Relaxed structures from a DFT study of an adatom of S on free-standing monolayer 2H-MoSe2

They can include metastable forms and reference structures, such as a clean host or a free molecule. Learned potentials proposed many of the starting structures, and made any amorphous part.

A slab (Mo36SSe72, charge -2), relaxed in rev-vdW-DF2:
109
Lattice="19.8217 0 0 -9.9108 17.1661 0 0 0 19" pbc="T T F"
Se 0 1.907 6.61
Se 3.279 1.916 6.726
Se 6.6 1.902 6.707
Se 9.911 1.904 6.707
Se 13.221 1.902 6.706
Se 16.543 1.916 6.725
Se -1.647 4.743 6.725
Se 1.647 4.743 6.726
Se 4.952 4.766 6.707
Se 8.257 4.765 6.707
Se 11.565 4.765 6.706
Se 14.869 4.767 6.706
Se -3.296 7.626 6.706
Se 0 7.614 6.711
Se 3.295 7.626 6.707
Se 6.603 7.629 6.707
Se 9.911 7.629 6.706
Se 13.219 7.629 6.706
Se -4.952 10.492 6.707
Se -1.65 10.49 6.708
Se 1.65 10.489 6.708
Se 4.952 10.492 6.707
Se 8.257 10.494 6.706
Se 11.565 10.494 6.706
Se -6.606 13.36 6.706
Se -3.303 13.354 6.708
Se 0 13.351 6.706
Se 3.304 13.354 6.708
Se 6.606 13.36 6.706
Se 9.911 13.355 6.706
Se -8.279 16.229 6.725
Se -4.968 16.22 6.711
Se -1.654 16.212 6.708
Se 1.654 16.211 6.708
Se 4.968 16.22 6.71
Se 8.279 16.229 6.725
Mo 3.298 0.003 8.387
Mo 16.524 0.003 8.386
Mo 0 0.101 8.389
Mo -1.564 2.81 8.389
Mo 1.564 2.81 8.389
Mo 4.966 2.871 8.382
Mo 8.256 2.855 8.378
Mo 11.565 2.855 8.377
Mo 14.855 2.87 8.382
Mo 0 5.716 8.387
Mo 3.318 5.727 8.382
Mo 6.606 5.721 8.377
Mo 9.911 5.72 8.376
Mo 13.215 5.721 8.376
Mo 16.504 5.727 8.382
Mo -4.949 8.584 8.377
Mo -1.647 8.583 8.381
Mo 1.647 8.582 8.381
Mo 4.949 8.583 8.378
Mo 8.257 8.584 8.376
Mo 11.565 8.584 8.376
Mo -6.603 11.449 8.377
Mo -3.301 11.445 8.379
Mo 0 11.446 8.379
Mo 3.301 11.445 8.379
Mo 6.603 11.45 8.377
Mo 9.911 11.445 8.376
Mo -4.953 14.31 8.381
Mo -1.65 14.304 8.379
Mo 1.65 14.304 8.379
Mo 4.953 14.31 8.381
Mo 8.262 14.29 8.382
Mo 11.56 14.291 8.382
Mo -3.307 17.162 8.381
Mo 0 17.163 8.379
Mo 3.307 17.162 8.381
Se 9.911 1.906 10.048
Se 8.258 4.767 10.048
Se 11.564 4.767 10.048
Se 6.606 7.629 10.049
Se 9.911 7.629 10.046
Se 13.216 7.629 10.048
Se -4.954 10.491 10.048
Se 4.954 10.491 10.048
Se 8.259 10.492 10.048
Se 11.563 10.492 10.048
Se 3.291 1.915 10.059
Se 6.603 1.903 10.055
Se 13.219 1.903 10.055
Se 16.531 1.916 10.059
Se -1.653 4.753 10.059
Se 1.653 4.753 10.059
Se 4.956 4.769 10.055
Se 14.866 4.769 10.054
Se -3.298 7.628 10.055
Se 0 7.618 10.057
Se 3.298 7.628 10.055
Se -1.65 10.491 10.052
Se 1.65 10.49 10.052
Se -6.606 13.357 10.055
Se -3.303 13.353 10.052
Se 0 13.351 10.051
Se 3.303 13.353 10.051
Se 6.606 13.357 10.055
Se 9.911 13.351 10.054
Se -8.273 16.219 10.059
Se -4.966 16.218 10.057
Se -1.653 16.211 10.052
Se 1.653 16.211 10.051
Se 4.966 16.218 10.057
Se 8.273 16.219 10.059
Se -0.001 1.907 10.186
S -0.007 1.903 12.39
